Relaxed surfaces of Pt5B2 (C2/c)

Miller indices refer to the conventional cell with roughly a = 13.8 Å, b = 4.8 Å, c = 5.9 Å, beta = 103.8°. A slab's termination, or an adsorbate's site, needn't be the most stable one. Unless it was free, the lattice is the bulk crystal's, which may come from another functional.

A (100) slab (8 B and 20 Pt atoms), relaxed in r2SCAN:
28
Lattice="4.7802 0 0 0 5.8793 0 0 0 26.1774" pbc="T T F"
Pt 0.493 2.518 7.351
Pt 4.287 5.458 7.351
B 3.508 1.56 7.71
B 1.272 4.5 7.71
Pt 1.915 0.506 8.435
Pt 2.865 3.446 8.435
Pt 4.374 1.299 9.776
Pt 0.406 4.238 9.776
Pt 1.875 2.147 10.996
Pt 2.906 5.086 10.996
B 3.55 1.085 11.703
B 1.23 4.025 11.703
Pt 0.565 0.09 12.403
Pt 4.215 3.029 12.403
Pt 2.955 0.948 13.774
Pt 1.825 3.887 13.774
B 3.621 2.892 14.475
B 1.16 5.831 14.475
Pt 0.516 1.83 15.182
Pt 4.265 4.77 15.182
Pt 2.796 2.678 16.401
Pt 1.984 5.618 16.401
Pt 4.305 0.531 17.742
Pt 0.475 3.47 17.742
B 3.662 2.417 18.468
B 1.118 5.356 18.468
Pt 1.897 1.459 18.826
Pt 2.883 4.398 18.826

A (20-1) slab (24 B and 60 Pt atoms), relaxed in r2SCAN:
84
Lattice="8.3115 0 0 -2.7493 9.1566 0 0 0 29.0674" pbc="T T F"
B 1.855 2.49 7.87
B 3.446 7.917 8.025
Pt -0.079 2.123 8.124
Pt 5.303 8.61 8.101
Pt 5.659 0.868 8.33
Pt 3.713 3.056 8.359
Pt 6.29 4.053 8.39
Pt 1.116 4.615 8.352
Pt -1.081 6.591 8.36
Pt 2.382 0.528 8.487
Pt 4.158 5.949 8.47
Pt 1.592 7.364 8.486
B 4.181 0.084 9.548
B 2.859 4.631 9.521
B -0.347 3.624 9.573
B -1.603 8.133 9.594
Pt 6.614 2.465 10.729
Pt 0.563 0.775 10.778
Pt 4.577 4.277 10.817
Pt -0.797 5.346 10.826
Pt 5.263 7.173 10.786
Pt 3.758 1.668 10.891
Pt 1.433 3.508 10.915
Pt 2.419 6.142 10.93
Pt 0.09 8.122 10.899
Pt 3.056 8.789 10.937
B 7.128 0.912 12.036
B 1.984 1.781 12.033
B 0.639 6.371 12.04
B 5.757 5.58 12.07
Pt 6.303 3.818 13.242
Pt 4.023 5.684 13.247
Pt 5.417 1.116 13.275
Pt 0.23 1.974 13.308
Pt 3.232 3.086 13.28
Pt -1.106 6.571 13.337
Pt 1.855 7.662 13.307
Pt 4.941 8.374 13.292
Pt 2.53 0.261 13.369
Pt 1.142 4.831 13.383
B 4.921 2.698 14.541
B -0.247 3.706 14.498
B -1.596 8.282 14.526
B 3.572 7.275 14.57
Pt 3.545 1.563 15.698
Pt 4.432 4.409 15.731
Pt 2.183 6.149 15.685
Pt 0.658 0.708 15.792
Pt 6.696 2.607 15.776
Pt 1.471 3.318 15.761
Pt -0.698 5.296 15.82
Pt 5.335 7.163 15.825
Pt 0.094 7.894 15.788
Pt 3.095 9.007 15.759
B 4.091 0.043 17.034
B 7.258 0.912 17.032
B 2.686 4.61 17.027
B 5.88 5.401 16.998
Pt 0.269 2.191 18.13
Pt 0.907 4.839 18.137
Pt 2.317 0.156 18.176
Pt 3.235 2.859 18.169
Pt 4.123 5.634 18.241
Pt -1.252 6.704 18.25
Pt 1.892 7.473 18.152
Pt 5.512 1.049 18.289
Pt 6.374 3.807 18.281
Pt 5.023 8.515 18.338
B 1.894 1.74 19.519
B 4.928 2.847 19.473
B 0.467 6.35 19.546
B 3.672 7.357 19.494
Pt 3.693 1.296 20.58
Pt 1.733 3.617 20.581
Pt -0.833 5.031 20.598
Pt 0.416 0.956 20.738
Pt 4.406 4.389 20.708
Pt 2.21 6.365 20.715
Pt 5.347 6.928 20.677
Pt -0.388 7.924 20.708
Pt 3.405 8.858 20.944
Pt 6.334 2.37 20.967
B -0.121 3.064 21.043
B 1.471 8.49 21.198

A (311) slab (16 B and 40 Pt atoms), relaxed in r2SCAN:
56
Lattice="7.5774 0 0 3.3159 9.3553 0 0 0 24.7771" pbc="T T F"
Pt 6.667 3.589 7.843
B 6.103 5.523 7.79
Pt 4.46 2.055 8.131
Pt 4.172 4.731 8.078
B 2.242 5.365 8.079
Pt 2.893 7.319 8.149
Pt 5.491 7.397 8.124
Pt 7.972 6.11 8.356
Pt 2.087 0.756 8.452
Pt 8.014 8.784 8.522
Pt 6.977 1.031 8.678
Pt 1.751 3.489 8.907
B 6.239 8.675 9.646
B 7.331 2.904 9.677
B 3.796 3.218 9.659
B 9.801 8.58 9.673
Pt 4.275 8.516 10.613
Pt 5.544 3.083 10.841
Pt 7.611 4.902 10.789
Pt 9.557 6.762 10.77
Pt 3.325 1.304 10.866
Pt 5.022 5.893 11.223
Pt 6.12 0.352 11.437
Pt 8.32 2.238 11.442
Pt 2.874 4.063 11.41
Pt 7.064 7.876 11.413
B 3.196 5.984 12.264
B 0.642 0.331 12.351
B 6.743 5.951 12.426
B 4.189 0.299 12.513
Pt 6.642 4.044 13.335
Pt 8.843 5.93 13.34
Pt 4.511 2.22 13.367
Pt 3.637 7.761 13.364
Pt 2.363 0.389 13.554
Pt 1.841 3.199 13.936
Pt 4.06 4.979 13.911
Pt 7.352 1.38 13.989
Pt 8.721 8.875 14.007
Pt 6.427 7.122 14.164
B 3.589 3.064 15.118
B 7.631 3.378 15.1
B 4.462 6.963 15.131
B 8.477 7.057 15.104
Pt 5.634 2.794 15.87
Pt 7.985 5.251 16.099
Pt 5.298 5.526 16.325
Pt 2.687 6.854 16.255
Pt 6.991 0.172 16.421
Pt 2.926 4.227 16.646
Pt 7.808 8.319 16.628
B 5.143 0.917 16.698
Pt 3.213 1.551 16.699
Pt 5.21 8.24 16.654
Pt 8.295 2.693 16.934
B 1.282 0.759 16.987
